Relaxed structures from a DFT study of As on Si's site next to interstitial C in Si (Fd-3m)

They can include metastable forms and reference structures, such as a clean host or a free molecule. Learned potentials proposed many of the starting structures, and made any amorphous part.

A periodic cell (AsCSi255, charge +1), relaxed in DD-r2SCAN (8.5% exact exchange):
257
Lattice="-10.8755 10.8755 10.8755 10.8755 -10.8755 10.8755 10.8755 10.8755 -10.8755" pbc="T T T"
Si 8.184 8.162 -5.487
Si 10.873 10.874 -5.434
Si 9.51 4.082 -4.077
Si 6.842 6.792 -4.147
Si 12.232 6.799 -4.081
Si 9.507 9.513 -4.083
Si 6.791 12.233 -4.09
Si 14.957 4.107 -4.049
Si 5.493 8.175 -2.843
Si 5.432 2.727 -2.717
Si 10.865 2.734 -2.705
Si 16.317 2.732 -2.706
Si 8.145 5.45 -2.728
Si 13.59 5.458 -2.704
Si 10.868 8.156 -2.724
Si 8.136 10.868 -2.722
Si 5.433 13.587 -2.724
Si 3.978 6.967 -1.565
Si 9.479 1.398 -1.353
Si 14.956 1.371 -1.351
Si 12.229 4.092 -1.353
Si 6.715 4.167 -1.361
Si 9.504 6.803 -1.363
Si 6.771 9.497 -1.365
Si 12.229 9.506 -1.358
Si 4.065 12.229 -1.368
Si 9.499 12.221 -1.357
Si 1.364 14.944 -1.363
Si 6.785 14.946 -1.358
Si 4.067 17.668 -1.359
Si 1.34 4.06 -1.341
C 2.721 8.131 -1.076
Si 0.011 0.004 -0.005
Si 5.429 0.008 0.003
Si 10.852 0.024 -0.003
Si 16.32 0.009 -0.001
Si 2.731 2.724 0.007
Si 13.591 2.731 0.001
Si 8.098 2.776 -0.009
Si 10.863 5.45 0
Si 0.023 5.479 0.007
Si 5.29 5.574 -0.035
Si 8.142 8.161 -0.002
Si 0.162 10.723 -0.028
Si 5.403 10.853 -0.002
Si 10.865 10.864 -0.004
Si 2.721 13.587 0.002
Si 8.139 13.581 0
Si 0.01 16.304 -0.001
Si 5.428 16.308 -0.002
Si 2.689 8.174 0.66
Si 4.069 -1.356 1.356
Si 9.504 -1.349 1.351
Si 1.358 1.365 1.363
Si 6.78 1.381 1.354
Si 12.224 1.372 1.353
Si 17.683 1.371 1.352
Si -1.341 4.09 1.36
Si 4.055 4.117 1.363
Si 9.491 4.099 1.352
Si 14.955 4.093 1.35
Si 6.751 6.828 1.35
Si 12.229 6.807 1.355
Si -1.317 9.494 1.356
Si 9.506 9.513 1.362
Si 1.382 12.206 1.36
Si 6.775 12.22 1.359
Si -1.343 14.934 1.352
Si 4.074 14.951 1.364
Si 1.368 17.668 1.355
Si -1.347 20.394 1.35
Si 1.252 6.687 1.625
Si 4.155 9.648 1.607
Si 2.72 0.006 2.723
Si 8.144 0.014 2.705
Si 13.591 0.007 2.702
Si 19.045 0.007 2.701
Si 0.004 2.721 2.729
Si 5.426 2.742 2.715
Si 10.86 2.735 2.703
Si 16.319 2.734 2.701
Si -2.714 5.443 2.725
Si 8.123 5.454 2.708
Si 13.593 5.454 2.705
Si 10.867 8.156 2.721
Si -2.691 10.863 2.711
Si 8.149 10.873 2.723
Si 0.011 13.575 2.713
Si 5.432 13.595 2.726
Si 2.719 16.311 2.724
Si 0.015 19.034 2.705
Si -0.067 8.173 2.848
Si 5.478 8.151 2.827
Si 2.732 5.371 2.851
Si 2.698 10.96 2.858
Si 17.687 -1.356 4.045
Si 14.955 1.377 4.045
Si 4.077 -4.077 4.08
Si 1.359 -1.357 4.079
Si 6.781 -1.353 4.055
Si 12.228 -1.356 4.057
Si -1.361 1.359 4.079
Si 4.078 1.369 4.081
Si 9.508 1.369 4.06
Si -4.077 4.079 4.077
Si 6.79 4.085 4.083
Si 12.227 4.1 4.05
Si 4.083 6.794 4.146
Si 9.501 6.799 4.075
Si -4.066 9.514 4.076
Si 1.351 9.528 4.149
Si 6.832 9.531 4.14
Si 12.233 9.513 4.076
Si -1.353 12.231 4.081
Si 9.512 12.234 4.076
Si 1.36 14.948 4.08
Si -1.339 17.668 4.05
Si 1.345 4.027 4.155
Si -1.407 6.783 4.153
Si 4.091 12.295 4.159
Si 5.438 -5.434 5.441
Si 2.719 -2.716 5.438
Si 8.136 -2.72 5.399
Si 13.612 -2.711 5.403
Si 5.443 0.004 5.436
Si 10.872 0.01 5.408
Si 16.33 0.02 5.382
Si -2.719 2.72 5.438
Si 8.156 2.72 5.434
Si 13.596 2.748 5.392
Si -5.439 5.438 5.438
Si 10.868 5.436 5.431
Si 13.592 8.155 5.436
Si 10.871 10.873 5.434
Si -2.716 13.595 5.434
Si 8.152 13.593 5.435
Si -0.003 16.313 5.434
Si 2.724 2.685 5.485
Si -0.009 5.429 5.477
Si 5.449 5.426 5.476
Si -2.751 8.162 5.482
Si 2.717 8.159 5.485
Si 8.178 8.153 5.474
Si -0.015 10.891 5.48
Si 5.443 10.887 5.474
Si 2.712 13.634 5.488
Si 12.187 -4.068 6.705
Si 9.49 -1.357 6.736
Si 14.977 -1.325 6.731
Si 12.233 1.4 6.732
Si 6.803 -4.072 6.792
Si 4.081 -1.357 6.794
Si 1.353 1.336 6.824
Si 6.81 1.355 6.801
Si -1.371 4.068 6.819
Si 4.083 4.065 6.824
Si 9.519 4.07 6.799
Si 14.95 4.074 6.789
Si -4.101 6.793 6.821
Si 1.353 6.793 6.827
Si 6.808 6.793 6.823
Si 12.232 6.794 6.791
Si -1.374 9.522 6.824
Si 4.083 9.523 6.827
Si 9.532 9.519 6.817
Si -4.08 12.242 6.793
Si 6.805 12.246 6.818
Si 1.355 12.25 6.825
As 13.59 -5.502 8.049
Si 10.83 -2.722 8.086
Si 13.616 0.067 8.054
Si 10.889 2.704 8.149
Si 8.167 -5.429 8.156
Si 5.444 -2.714 8.153
Si 2.721 -0.016 8.169
Si 8.179 -0.013 8.152
Si -0.009 2.705 8.169
Si 5.451 2.704 8.168
Si -2.73 5.434 8.169
Si 2.72 5.429 8.173
Si 8.17 5.427 8.167
Si 13.591 5.432 8.15
Si -5.454 8.158 8.168
Si -0.009 8.161 8.174
Si 5.445 8.156 8.173
Si 10.887 8.153 8.164
Si -2.735 10.888 8.171
Si 2.716 10.886 8.174
Si 8.167 10.882 8.166
Si 12.396 -1.48 9.28
Si 9.526 -9.507 9.522
Si 6.807 -6.784 9.519
Si 4.082 -4.064 9.518
Si 9.527 -4.06 9.512
Si 6.811 -1.363 9.512
Si 4.085 1.347 9.52
Si 9.615 1.267 9.518
Si 6.838 4.039 9.522
Si 1.354 4.068 9.522
Si -1.369 6.796 9.523
Si 4.089 6.786 9.524
Si 9.527 6.791 9.52
Si -9.508 9.517 9.515
Si -4.091 9.521 9.521
Si 1.349 9.528 9.525
Si 6.806 9.52 9.524
Si -6.802 12.237 9.51
Si 8.169 -8.141 10.876
Si 5.444 -5.425 10.873
Si 2.717 -2.717 10.875
Si 8.167 -2.717 10.882
Si 5.449 -0.01 10.874
Si 2.72 2.707 10.872
Si 8.221 2.657 10.864
Si -0.008 5.431 10.873
Si 5.463 5.414 10.869
Si -8.157 8.156 10.874
Si -2.729 8.159 10.876
Si 2.719 8.157 10.871
Si 8.168 8.155 10.873
Si 6.804 -4.074 12.239
Si 4.084 -1.368 12.229
Si 1.356 1.346 12.223
Si 6.823 1.34 12.225
Si -1.373 4.068 12.225
Si 4.088 4.066 12.222
Si -4.09 6.797 12.228
Si 1.355 6.796 12.222
Si 6.808 6.789 12.224
Si 4.079 9.521 12.225
Si 5.442 -2.718 13.598
Si 2.716 -0.016 13.578
Si -0.01 2.704 13.573
Si 5.452 2.704 13.573
Si -2.73 5.432 13.58
Si 2.723 5.432 13.568
Si 8.169 5.427 13.578
Si -5.45 8.157 13.584
Si -0.005 8.161 13.574
Si 5.446 8.157 13.572
Si 4.089 1.335 14.921
Si 1.357 4.065 14.911
Si 6.807 4.064 14.931
Si -1.371 6.801 14.923
Si 4.08 6.795 14.92
Si 4.079 -4.077 14.953
Si -4.08 4.081 14.954
Si 5.442 -0.001 16.307
Si 2.701 2.68 16.254
Si -0.018 5.411 16.258
Si 5.451 5.444 16.27
Si 4.114 4 17.564
Si 4.08 -1.36 17.666
Si 1.362 1.355 17.664
Si -1.365 4.085 17.661
Si 2.72 -0.001 19.025
Si -0.005 2.723 19.012

A periodic cell (AsCSi255, net moment 1 μB), relaxed in DD-r2SCAN (8.5% exact exchange):
257
Lattice="-10.8755 10.8755 10.8755 10.8755 -10.8755 10.8755 10.8755 10.8755 -10.8755" pbc="T T T"
Si 10.871 10.869 -10.865
Si 9.564 9.525 -9.44
Si 10.909 8.154 -8.107
Si 8.167 10.885 -8.116
Si 9.529 6.792 -6.77
Si 6.801 9.519 -6.773
Si 5.438 5.431 -5.422
Si 10.888 5.426 -5.425
Si 8.163 8.155 -5.422
Si 5.436 10.883 -5.424
Si 6.803 6.791 -4.069
Si 12.248 6.79 -4.072
Si 9.526 9.519 -4.071
Si 6.801 12.244 -4.072
Si 8.174 5.42 -2.724
Si 13.603 5.425 -2.716
Si 5.435 8.159 -2.722
Si 10.887 8.153 -2.72
Si 8.165 10.883 -2.719
Si 5.436 13.605 -2.721
Si 6.808 4.065 -1.368
Si 12.252 4.052 -1.363
Si 17.668 4.067 -1.356
Si 4.076 6.792 -1.368
Si 9.529 6.786 -1.368
Si 14.956 6.79 -1.356
Si 6.802 9.518 -1.368
Si 4.071 12.244 -1.369
Si 2.714 2.702 -0.018
Si 8.172 2.704 -0.012
Si 13.618 2.678 -0.021
Si 19.027 2.719 0.015
Si 5.442 5.428 -0.02
Si 10.89 5.422 -0.012
Si 16.312 5.429 0.005
Si 2.713 8.158 -0.019
Si 8.166 8.151 -0.02
Si 5.436 10.881 -0.019
Si 2.71 13.605 -0.015
Si 2.713 19.033 0.004
Si 16.346 0.074 0.121
Si 6.802 1.352 1.346
Si 4.078 4.059 1.324
Si 9.524 4.07 1.346
Si 1.345 6.798 1.329
Si 6.802 6.792 1.333
Si 12.242 6.792 1.346
Si 4.074 9.52 1.334
Si 9.534 9.516 1.324
Si 1.35 12.244 1.339
Si 6.796 12.249 1.329
Si 4.072 14.975 1.333
Si 4.078 -1.36 1.361
Si 9.532 -1.358 1.356
Si 14.956 -1.362 1.395
Si 12.245 1.349 1.355
Si 1.359 1.358 1.36
Si -1.358 4.081 1.361
Si 14.952 4.062 1.356
Si -1.363 14.957 1.365
Si 1.349 17.676 1.361
Si 17.688 1.423 1.454
Si 5.438 -2.719 2.718
Si 2.722 0.002 2.723
Si 8.164 0.004 2.713
Si 13.592 0.002 2.74
Si 0 2.718 2.721
Si 5.435 2.71 2.694
Si 10.88 2.714 2.711
Si -2.716 5.441 2.724
Si 2.701 5.413 2.658
Si 8.16 5.434 2.693
Si 13.59 5.43 2.713
Si -0.027 8.157 2.677
Si 5.438 8.156 2.679
Si 10.884 8.158 2.694
Si 2.711 10.883 2.685
Si 8.181 10.893 2.658
Si 0 13.594 2.717
Si 5.437 13.621 2.677
Si 2.714 16.313 2.714
Si 10.833 -2.712 2.775
Si 16.313 -2.719 2.753
Si 16.306 2.761 2.775
Si -2.706 16.3 2.757
Si 6.797 4.068 4.04
Si 4.056 6.767 3.99
Si 9.526 6.797 4.04
Si 1.315 9.531 4.013
Si 6.827 9.538 3.99
Si 4.063 12.279 4.013
Si 9.486 -4.084 4.112
Si 14.951 -4.082 4.103
Si 1.386 -1.355 4.108
Si 6.8 -1.357 4.073
Si 12.225 -1.353 4.1
Si -1.346 1.368 4.102
Si 4.082 1.367 4.075
Si 9.513 1.371 4.08
Si 14.947 1.368 4.1
Si -4.074 4.108 4.112
Si 1.365 4.081 4.068
Si 12.223 4.081 4.08
Si -1.351 6.802 4.076
Si 14.951 6.793 4.073
Si -4.076 9.515 4.075
Si 12.227 9.512 4.075
Si -1.354 12.231 4.08
Si 9.513 12.229 4.068
Si -4.074 14.94 4.105
Si 1.363 14.947 4.08
Si 6.792 14.945 4.076
Si 4.079 17.67 4.075
Si 2.658 8.12 5.292
Si 5.474 10.936 5.292
Si 5.442 0.005 5.432
Si 10.863 0.013 5.447
Si 2.726 2.733 5.437
Si 8.146 2.739 5.433
Si 13.581 2.731 5.447
Si 0.018 5.444 5.437
Si 5.411 5.424 5.357
Si 10.855 5.448 5.433
Si -2.711 8.161 5.435
Si 8.17 8.182 5.357
Si 13.589 8.152 5.432
Si 0.014 10.876 5.436
Si 10.861 10.868 5.437
Si 2.718 13.58 5.436
Si 8.149 13.576 5.437
Si 5.433 16.305 5.435
Si 10.863 -5.446 5.451
Si 2.737 -2.722 5.453
Si 8.135 -2.718 5.456
Si 13.587 -2.717 5.451
Si 0.015 0.007 5.455
Si -2.711 2.731 5.451
Si -5.44 5.459 5.456
Si -5.435 10.857 5.453
Si -2.708 13.581 5.45
Si 4.168 9.425 6.473
Si 6.646 6.948 6.642
Si 6.78 -4.084 6.804
Si 12.226 -4.082 6.803
Si 4.092 -1.356 6.8
Si 9.505 -1.354 6.801
Si 14.941 -1.347 6.805
Si 1.373 1.373 6.805
Si 6.794 1.37 6.792
Si 12.195 1.399 6.805
Si -1.345 4.092 6.801
Si 4.095 4.096 6.789
Si 14.948 4.089 6.801
Si 9.425 4.169 6.805
Si -4.073 6.813 6.804
Si 1.381 6.817 6.788
Si 12.224 6.8 6.792
Si -1.346 9.514 6.793
Si 9.498 9.499 6.789
Si -4.071 12.221 6.803
Si 1.434 12.16 6.813
Si 6.777 12.212 6.788
Si -6.8 14.943 6.805
Si -1.331 14.924 6.806
Si 4.079 14.94 6.793
C 5.389 8.205 7.163
Si 10.816 2.778 8.149
Si 8.008 5.586 8.134
Si 2.884 10.71 8.09
Si 0.046 13.548 8.145
Si 8.144 -5.447 8.155
Si 13.586 -5.447 8.156
Si 5.433 -2.72 8.163
Si 10.865 -2.718 8.155
Si 2.732 0.007 8.154
Si 8.147 0.009 8.156
Si 13.57 0.024 8.152
Si 0.018 2.738 8.163
Si 5.437 2.729 8.155
Si -2.71 5.45 8.155
Si 13.585 5.447 8.156
Si 2.754 5.467 8.16
Si -5.437 8.161 8.163
Si 0.013 8.157 8.157
Si 10.865 8.157 8.155
Si 8.127 10.84 8.16
Si -2.706 10.866 8.159
Si -5.435 13.582 8.156
Si 5.436 13.58 8.157
As 5.005 8.589 8.984
Si 12.222 -6.81 9.511
Si 9.502 -4.081 9.506
Si 1.375 -1.358 9.506
Si 6.788 -1.355 9.513
Si 12.225 -1.353 9.506
Si -1.347 1.371 9.511
Si 4.082 1.368 9.52
Si 9.503 1.375 9.51
Si -4.076 4.091 9.506
Si 1.38 4.103 9.526
Si 6.788 4.099 9.511
Si 12.219 4.091 9.51
Si -6.803 6.806 9.513
Si -1.349 6.801 9.519
Si 9.495 6.806 9.511
Si -4.072 9.513 9.519
Si 1.42 9.479 9.5
Si 12.226 9.512 9.52
Si -6.799 12.219 9.506
Si -1.334 12.217 9.512
Si 4.115 12.174 9.5
Si 9.491 12.214 9.526
Si 3.995 6.646 9.789
Si 6.948 9.599 9.789
Si 10.863 -5.441 10.86
Si 2.725 -2.72 10.872
Si 8.142 -2.721 10.863
Si 0.017 0.005 10.857
Si 5.437 0.005 10.88
Si 10.864 0.009 10.86
Si -2.716 2.731 10.86
Si 2.725 2.723 10.886
Si 8.152 2.735 10.871
Si -0.001 5.443 10.891
Si 10.859 5.442 10.871
Si -5.437 5.452 10.863
Si -2.711 8.157 10.88
Si -5.437 10.869 10.872
Si 0.04 10.852 10.855
Si 5.472 5.348 10.994
Si 2.645 8.123 10.996
Si 8.246 8.122 10.994
Si 6.796 -4.081 12.236
Si 4.078 -1.359 12.236
Si 9.495 -1.354 12.209
Si 1.361 1.359 12.236
Si 6.793 1.369 12.237
Si -1.363 4.076 12.237
Si -4.076 6.798 12.236
Si 4.069 4.03 12.311
Si 1.295 6.782 12.33
Si 6.809 6.785 12.295
Si 5.437 -2.72 13.594
Si 2.717 -0.003 13.599
Si 8.157 0.004 13.589
Si 0 2.718 13.596
Si 5.44 2.685 13.644
Si -2.723 5.434 13.6
Si 2.709 5.427 13.635
Si 4.073 1.333 14.984
Si 1.351 4.065 14.978
Si 2.711 2.703 16.33
Si 4.074 -1.374 17.675
Si 1.345 1.345 17.68
Si -1.373 4.064 17.677
Si 2.711 -0.014 19.03
Si -0.02 2.701 19.039

A periodic cell (AsCSi255, charge -1), relaxed in DD-r2SCAN (8.5% exact exchange):
257
Lattice="-10.8755 10.8755 10.8755 10.8755 -10.8755 10.8755 10.8755 10.8755 -10.8755" pbc="T T T"
Si 10.867 10.869 -10.864
Si 9.566 9.523 -9.435
Si 10.912 8.156 -8.102
Si 8.168 10.887 -8.116
Si 9.531 6.792 -6.768
Si 6.802 9.519 -6.771
Si 5.438 5.429 -5.421
Si 10.89 5.425 -5.425
Si 8.164 8.156 -5.421
Si 5.437 10.884 -5.423
Si 6.804 6.789 -4.068
Si 12.25 6.788 -4.071
Si 9.528 9.519 -4.07
Si 6.802 12.246 -4.071
Si 8.176 5.417 -2.724
Si 13.607 5.42 -2.718
Si 5.435 8.159 -2.721
Si 10.889 8.153 -2.719
Si 8.167 10.885 -2.717
Si 5.436 13.606 -2.72
Si 12.256 4.046 -1.366
Si 6.809 4.064 -1.367
Si 17.666 4.063 -1.356
Si 4.075 6.791 -1.367
Si 9.53 6.785 -1.367
Si 14.959 6.788 -1.359
Si 6.802 9.519 -1.367
Si 4.071 12.245 -1.368
Si 2.713 2.702 -0.017
Si 8.176 2.7 -0.015
Si 13.623 2.672 -0.023
Si 19.026 2.716 0.016
Si 5.444 5.429 -0.018
Si 10.894 5.418 -0.015
Si 16.314 5.427 0.005
Si 2.714 8.159 -0.017
Si 8.165 8.15 -0.018
Si 5.434 10.88 -0.017
Si 2.706 13.608 -0.019
Si 2.711 19.034 0.004
Si 16.347 0.071 0.13
Si 6.803 1.346 1.34
Si 4.076 4.061 1.325
Si 9.525 4.069 1.343
Si 1.347 6.796 1.331
Si 6.799 6.794 1.338
Si 12.248 6.791 1.34
Si 4.076 9.518 1.338
Si 9.533 9.518 1.325
Si 1.35 12.244 1.337
Si 6.797 12.247 1.331
Si 4.072 14.98 1.326
Si 4.077 -1.359 1.361
Si 14.955 -1.362 1.4
Si 12.247 1.347 1.356
Si 1.357 1.357 1.36
Si -1.359 4.079 1.361
Si 14.952 4.06 1.356
Si -1.364 14.958 1.366
Si 1.348 17.676 1.362
Si 17.684 1.425 1.457
Si 5.439 -2.719 2.719
Si 2.722 0.004 2.725
Si 8.165 0.003 2.711
Si 13.593 0.001 2.744
Si 0.002 2.72 2.723
Si 5.439 2.705 2.684
Si 10.881 2.713 2.709
Si -2.714 5.442 2.726
Si 2.71 5.421 2.666
Si 8.162 5.432 2.689
Si 13.591 5.429 2.711
Si -0.033 8.16 2.668
Si 5.438 8.156 2.69
Si 10.889 8.155 2.684
Si 2.709 10.885 2.682
Si 8.173 10.884 2.666
Si 0 13.594 2.716
Si 5.434 13.627 2.668
Si 2.714 16.313 2.713
Si 10.83 -2.714 2.779
Si 16.313 -2.719 2.756
Si 16.308 2.764 2.779
Si -2.706 16.3 2.76
Si 6.792 4.064 4.028
Si 4.058 6.769 4.009
Si 9.53 6.801 4.028
Si 1.311 9.526 4
Si 6.824 9.536 4.009
Si 4.067 12.283 4
Si 9.483 -4.084 4.114
Si 14.95 -4.083 4.104
Si 1.389 -1.354 4.111
Si 6.8 -1.356 4.074
Si 12.224 -1.353 4.102
Si -1.345 1.369 4.103
Si 4.083 1.372 4.075
Si 9.512 1.372 4.08
Si 14.947 1.37 4.102
Si -4.073 4.111 4.115
Si 1.368 4.085 4.069
Si 12.222 4.082 4.08
Si -1.346 6.803 4.076
Si 14.95 6.794 4.074
Si -4.075 9.515 4.076
Si 12.222 9.511 4.075
Si -1.352 12.229 4.08
Si 9.509 12.226 4.069
Si -4.073 14.939 4.108
Si 1.365 14.946 4.08
Si 6.791 14.94 4.076
Si 4.079 17.668 4.076
Si 2.659 8.145 5.297
Si 5.449 10.935 5.297
Si 5.442 0.009 5.431
Si 10.862 0.014 5.448
Si 2.731 2.741 5.442
Si 8.143 2.743 5.427
Si 13.58 2.732 5.448
Si 5.435 5.423 5.363
Si 0.027 5.451 5.442
Si 10.85 5.451 5.427
Si -2.708 8.161 5.435
Si 8.171 8.159 5.363
Si 13.585 8.152 5.431
Si 0.02 10.873 5.431
Si 10.853 10.863 5.442
Si 2.72 13.574 5.431
Si 8.143 13.567 5.442
Si 5.433 16.301 5.435
Si 10.86 -5.449 5.454
Si 2.739 -2.722 5.454
Si 8.133 -2.718 5.458
Si 13.586 -2.718 5.453
Si 0.017 0.01 5.457
Si -2.708 2.734 5.454
Si -5.439 5.461 5.458
Si -5.435 10.855 5.454
Si -2.707 13.579 5.451
Si 4.202 9.391 6.482
Si 6.618 6.976 6.645
Si 6.78 -4.086 6.804
Si 12.224 -4.084 6.804
Si 4.092 -1.354 6.8
Si 9.503 -1.353 6.802
Si 14.941 -1.347 6.805
Si 1.376 1.378 6.804
Si 6.793 1.377 6.791
Si 12.192 1.402 6.807
Si -1.34 4.096 6.801
Si 4.102 4.11 6.788
Si 14.947 4.091 6.802
Si 9.414 4.18 6.802
Si -4.071 6.814 6.804
Si 1.396 6.825 6.787
Si 12.217 6.801 6.791
Si -1.339 9.513 6.792
Si 9.484 9.492 6.788
Si 1.449 12.145 6.812
Si -4.07 12.219 6.805
Si 6.769 12.198 6.787
Si -6.801 14.942 6.806
Si -1.326 14.92 6.808
Si 4.081 14.933 6.792
C 5.393 8.201 7.153
Si 10.808 2.786 8.144
Si 7.99 5.604 8.118
Si 2.908 10.686 8.082
Si 0.056 13.538 8.139
Si 8.143 -5.45 8.156
Si 13.584 -5.449 8.158
Si 5.433 -2.72 8.161
Si 10.863 -2.718 8.156
Si 2.733 0.01 8.155
Si 8.144 0.013 8.155
Si 13.568 0.026 8.152
Si 0.025 2.745 8.166
Si 5.437 2.737 8.156
Si 13.581 5.45 8.155
Si -2.707 5.451 8.156
Si 2.774 5.487 8.166
Si -5.437 8.161 8.161
Si 0.021 8.157 8.157
Si 10.857 8.157 8.156
Si 8.107 10.82 8.166
Si -2.702 10.863 8.158
Si -5.435 13.581 8.157
Si 5.437 13.572 8.157
As 5.033 8.561 8.951
Si 12.218 -6.814 9.509
Si 9.501 -4.083 9.507
Si 1.376 -1.357 9.507
Si 6.785 -1.353 9.51
Si 12.224 -1.353 9.507
Si -1.343 1.376 9.509
Si 4.084 1.372 9.52
Si 9.5 1.38 9.509
Si -4.074 4.093 9.507
Si 1.392 4.115 9.521
Si 6.789 4.111 9.509
Si 12.214 4.094 9.509
Si -6.804 6.809 9.51
Si -1.345 6.803 9.519
Si 9.483 6.805 9.509
Si -4.07 9.51 9.516
Si 1.432 9.477 9.501
Si 12.221 9.51 9.52
Si -6.8 12.218 9.507
Si -1.328 12.214 9.51
Si 4.116 12.162 9.501
Si 9.479 12.202 9.521
Si 4.005 6.661 9.807
Si 6.933 9.589 9.807
Si 10.864 -5.442 10.862
Si 2.73 -2.721 10.867
Si 8.137 -2.72 10.858
Si 0.016 0.006 10.858
Si 5.435 0.007 10.88
Si 10.861 0.012 10.857
Si -2.715 2.73 10.862
Si 2.725 2.727 10.887
Si 8.147 2.74 10.869
Si 0.003 5.443 10.892
Si 10.853 5.447 10.869
Si -5.437 5.457 10.858
Si -2.709 8.156 10.881
Si 0.046 10.847 10.852
Si -5.436 10.864 10.867
Si 5.469 5.347 11.003
Si 2.648 8.123 11.006
Si 8.247 8.125 11.002
Si 6.796 -4.082 12.236
Si 4.078 -1.359 12.237
Si 9.489 -1.354 12.202
Si 1.361 1.361 12.236
Si 6.793 1.371 12.237
Si -1.36 4.077 12.236
Si -4.076 6.798 12.236
Si -1.342 9.517 12.232
Si 4.071 4.028 12.316
Si 1.294 6.785 12.333
Si 6.81 6.784 12.299
Si 5.438 -2.72 13.595
Si 2.714 -0.004 13.6
Si 8.156 0.005 13.588
Si -0.002 2.716 13.599
Si 5.438 2.682 13.649
Si -2.723 5.432 13.602
Si 2.707 5.426 13.635
Si 4.072 1.33 14.987
Si 1.35 4.064 14.979
Si 2.709 2.701 16.333
Si 4.072 -1.374 17.675
Si 1.34 1.342 17.68
Si -1.377 4.059 17.676
Si 2.708 -0.015 19.031
Si -0.027 2.694 19.041
